Relaxed structures: Pnnm FeSe2(101) on I-4 ZnGa2Te4(001)

2 cells of FeSe2(101) on 2 of ZnGa2Te4(001), with [010] along [100]; the film is strained by +4.0% and +0.3% in the plane and −0.6% along its normal. The learned potential PET-MAD placed the film on the substrate, for up to three pairs of terminations. DFT then relaxed up to 6 Å on each side of the interface, with the rest of the substrate held and the rest of the film rigid, and the same atoms of each slab alone.

The interface (32 Fe, 16 Ga, 64 Se, 32 Te and 8 Zn atoms), relaxed in r2SCAN+rVV10:
152
Lattice="5.9775 0 0 0 11.9549 0 0 0 60.48" pbc="T T F"
Ga 2.895 11.887 7.398
Te 1.328 1.666 9.173
Te 4.006 4.975 9.239
Te 1.985 6.967 9.236
Te 4.63 10.312 9.164
Ga 5.97 0.007 10.709
Zn 2.878 2.99 10.811
Ga 0.003 5.982 10.829
Zn 3.096 8.971 10.804
Te 4.394 1.435 12.318
Te 1.575 10.527 12.311
Te 1.542 4.595 12.44
Te 4.434 7.367 12.433
Ga 0 2.989 13.778
Ga 0 8.966 13.778
Te 1.596 1.409 15.157
Te 4.381 4.569 15.157
Te 1.596 7.386 15.157
Te 4.381 10.546 15.157
Zn 0 0 16.734
Ga 2.989 2.989 16.734
Zn 0 5.978 16.734
Ga 2.989 8.966 16.734
Te 4.569 1.596 18.311
Te 1.409 4.381 18.311
Te 4.569 7.574 18.311
Te 1.409 10.359 18.311
Ga 2.989 0 19.69
Ga 2.989 5.978 19.69
Te 1.393 1.58 21.068
Te 4.585 4.397 21.068
Te 1.393 7.558 21.068
Te 4.585 10.375 21.068
Ga 0 0 22.645
Zn 2.989 2.989 22.645
Ga 0 5.978 22.645
Zn 2.989 8.966 22.645
Te 4.397 1.393 24.222
Te 1.58 4.585 24.222
Te 4.397 7.37 24.222
Te 1.58 10.562 24.222
Ga 0 2.989 25.601
Ga 0 8.966 25.601
Te 1.638 1.344 26.884
Te 4.27 4.54 26.918
Te 1.733 7.454 26.946
Te 4.335 10.559 26.958
Zn 0.071 5.943 28.267
Zn 0.042 11.917 28.467
Ga 3.019 2.81 28.584
Ga 3.002 9.076 28.712
Te 1.125 4.197 29.939
Te 4.924 7.644 30.045
Te 4.836 1.667 30.055
Te 1.088 10.216 30.128
Ga 3.191 5.696 30.309
Se 2.234 1.121 32.032
Se 3.739 10.114 32.091
Se 3.729 4.119 32.214
Se 2.264 7.093 32.212
Fe 4.41 1.921 32.661
Fe 4.457 7.938 32.728
Fe 1.565 10.879 32.67
Fe 1.556 4.899 32.774
Se 5.258 11.707 33.231
Se 0.721 2.688 33.254
Se 5.309 5.747 33.293
Se 0.668 8.778 33.296
Se 3.707 1.963 34.899
Se 3.715 7.958 34.935
Se 2.273 10.949 34.901
Se 2.27 4.948 34.959
Fe 1.498 2.786 35.523
Fe 4.491 5.79 35.529
Fe 1.488 8.777 35.512
Fe 4.488 11.763 35.509
Se 0.717 0.611 36.113
Se 5.266 3.597 36.112
Se 0.713 6.602 36.127
Se 5.262 9.594 36.124
Se 2.278 2.823 37.757
Se 3.706 5.813 37.758
Se 2.278 8.8 37.757
Se 3.706 11.791 37.758
Fe 1.498 0.644 38.36
Fe 4.484 3.635 38.36
Fe 1.498 6.622 38.36
Fe 4.484 9.613 38.36
Se 5.265 1.454 38.961
Se 0.719 4.441 38.96
Se 5.265 7.432 38.961
Se 0.719 10.419 38.96
Se 2.278 0.676 40.6
Se 3.706 3.666 40.601
Se 2.278 6.653 40.6
Se 3.706 9.643 40.601
Fe 4.484 1.488 41.202
Fe 1.498 4.475 41.203
Fe 4.484 7.465 41.202
Fe 1.498 10.452 41.203
Se 0.719 2.294 41.803
Se 5.265 5.285 41.803
Se 0.719 8.272 41.803
Se 5.265 11.262 41.803
Se 3.706 1.519 43.443
Se 2.278 4.506 43.442
Se 3.706 7.496 43.443
Se 2.278 10.483 43.442
Fe 1.498 2.328 44.045
Fe 4.484 5.318 44.045
Fe 1.498 8.305 44.045
Fe 4.484 11.296 44.045
Se 0.719 0.147 44.645
Se 5.265 3.138 44.646
Se 0.719 6.124 44.645
Se 5.265 9.115 44.646
Se 2.278 2.359 46.285
Se 3.706 5.349 46.286
Se 2.278 8.336 46.285
Se 3.706 11.327 46.286
Fe 1.498 0.18 46.888
Fe 4.484 3.171 46.887
Fe 1.498 6.158 46.888
Fe 4.484 9.149 46.887
Se 5.265 0.99 47.488
Se 0.719 3.977 47.488
Se 5.265 6.968 47.488
Se 0.719 9.955 47.488
Se 2.29 0.195 49.124
Se 3.692 3.184 49.124
Se 2.29 6.173 49.124
Se 3.692 9.162 49.124
Fe 4.485 1.011 49.729
Fe 1.497 3.997 49.729
Fe 4.485 6.988 49.729
Fe 1.497 9.975 49.729
Se 0.706 1.839 50.267
Se 5.276 4.83 50.266
Se 0.706 7.816 50.267
Se 5.276 10.807 50.266
Se 3.694 1.14 52.04
Se 2.289 4.13 52.041
Se 3.694 7.117 52.04
Se 2.289 10.107 52.041
Fe 1.391 1.917 52.39
Fe 4.593 4.905 52.392
Fe 1.391 7.895 52.39
Fe 4.593 10.883 52.392
Se 5.29 2.779 53.087
Se 0.691 5.768 53.086
Se 5.29 8.757 53.087
Se 0.691 11.745 53.086

The strained slab of Pnnm FeSe2(101) alone (32 Fe and 64 Se atoms), relaxed in r2SCAN+rVV10:
96
Lattice="5.9775 0 0 0 11.9549 0 0 0 34.56" pbc="T T F"
Se 2.319 0.95 6.827
Se 3.661 3.937 6.827
Se 2.319 6.927 6.827
Se 3.661 9.915 6.827
Fe 4.384 1.852 7.512
Fe 1.596 4.841 7.512
Fe 4.384 7.829 7.512
Fe 1.596 10.819 7.512
Se 0.698 2.634 7.854
Se 5.282 5.622 7.854
Se 0.698 8.612 7.854
Se 5.281 11.599 7.854
Se 3.689 1.911 9.626
Se 2.291 4.9 9.627
Se 3.689 7.889 9.626
Se 2.291 10.878 9.627
Fe 1.5 2.767 10.183
Fe 4.481 5.755 10.183
Fe 1.5 8.744 10.183
Fe 4.481 11.733 10.183
Se 0.706 0.588 10.775
Se 5.275 3.576 10.775
Se 0.706 6.565 10.775
Se 5.275 9.554 10.775
Se 2.277 2.792 12.416
Se 3.705 5.782 12.417
Se 2.277 8.77 12.416
Se 3.705 11.76 12.417
Fe 1.497 0.614 13.018
Fe 4.482 3.605 13.018
Fe 1.497 6.591 13.018
Fe 4.482 9.582 13.018
Se 5.264 1.424 13.619
Se 0.718 4.411 13.619
Se 5.264 7.401 13.619
Se 0.718 10.388 13.619
Se 2.277 0.645 15.258
Se 3.705 3.635 15.259
Se 2.277 6.622 15.258
Se 3.705 9.613 15.259
Fe 4.482 1.457 15.86
Fe 1.497 4.444 15.861
Fe 4.482 7.435 15.86
Fe 1.497 10.422 15.861
Se 0.718 2.263 16.461
Se 5.264 5.254 16.462
Se 0.718 8.241 16.461
Se 5.264 11.232 16.462
Se 3.705 1.488 18.101
Se 2.277 4.475 18.1
Se 3.705 7.466 18.101
Se 2.277 10.453 18.1
Fe 1.497 2.297 18.703
Fe 4.482 5.288 18.703
Fe 1.497 8.274 18.703
Fe 4.482 11.265 18.703
Se 0.718 0.116 19.303
Se 5.264 3.107 19.304
Se 0.718 6.094 19.303
Se 5.264 9.084 19.304
Se 2.277 2.328 20.943
Se 3.705 5.318 20.944
Se 2.277 8.306 20.943
Se 3.705 11.296 20.944
Fe 1.497 0.15 21.546
Fe 4.482 3.14 21.545
Fe 1.497 6.127 21.546
Fe 4.482 9.118 21.545
Se 5.264 0.96 22.146
Se 0.718 3.947 22.146
Se 5.264 6.937 22.146
Se 0.718 9.924 22.146
Se 2.288 0.165 23.782
Se 3.691 3.154 23.782
Se 2.288 6.142 23.782
Se 3.691 9.131 23.782
Fe 4.484 0.98 24.387
Fe 1.495 3.967 24.387
Fe 4.484 6.957 24.387
Fe 1.495 9.944 24.387
Se 0.704 1.808 24.925
Se 5.274 4.799 24.924
Se 0.704 7.786 24.925
Se 5.274 10.776 24.924
Se 3.693 1.109 26.698
Se 2.288 4.099 26.699
Se 3.693 7.087 26.698
Se 2.288 10.077 26.699
Fe 1.39 1.887 27.049
Fe 4.592 4.875 27.05
Fe 1.39 7.864 27.049
Fe 4.592 10.852 27.05
Se 5.289 2.749 27.745
Se 0.689 5.737 27.744
Se 5.289 8.726 27.745
Se 0.689 11.714 27.744
